Relaxed crystal structures

PIO4 (I-4), relaxed in r2SCAN:
{"group": "I-4", "cell": {"a": 6.237, "c": 4.305}, "sites": [["I", "2a", 0, 0, 0], ["P", "2c", 0, 0.5, 0.25], ["O", "8g", 0.0997, 0.3264, 0.0384]]}

PBrO4 (I-4), relaxed in r2SCAN:
{"group": "I-4", "cell": {"a": 5.937, "c": 4.301}, "sites": [["Br", "2a", 0, 0, 0], ["P", "2c", 0, 0.5, 0.25], ["O", "8g", 0.1085, 0.321, 0.0352]]}

AlPS4 (I-4), relaxed in r2SCAN:
{"group": "I-4", "cell": {"a": 5.607, "c": 8.709}, "sites": [["Al", "2a", 0, 0, 0], ["P", "2c", 0, 0.5, 0.25], ["S", "8g", 0.2196, 0.2789, 0.126]]}

AlPSe4 (I-4), relaxed in r2SCAN:
{"group": "I-4", "cell": {"a": 5.908, "c": 9.204}, "sites": [["Al", "2a", 0, 0, 0], ["P", "2c", 0, 0.5, 0.25], ["Se", "8g", 0.2298, 0.2771, 0.1235]]}

Be4BP (I-4), relaxed in r2SCAN:
{"group": "I-4", "cell": {"a": 5.403, "c": 3.79}, "sites": [["B", "2a", 0, 0, 0], ["P", "2c", 0, 0.5, 0.25], ["Be", "8g", 0.3541, 0.2694, 0.1291]]}

PBr5 (F-43m), relaxed in r2SCAN:
{"group": "F-43m", "cell": {"a": 12.187}, "sites": [["P", "4a", 0, 0, 0], ["Br", "4c", 0.25, 0.25, 0.25], ["Br", "16e", 0.1038, 0.1038, 0.1038]]}
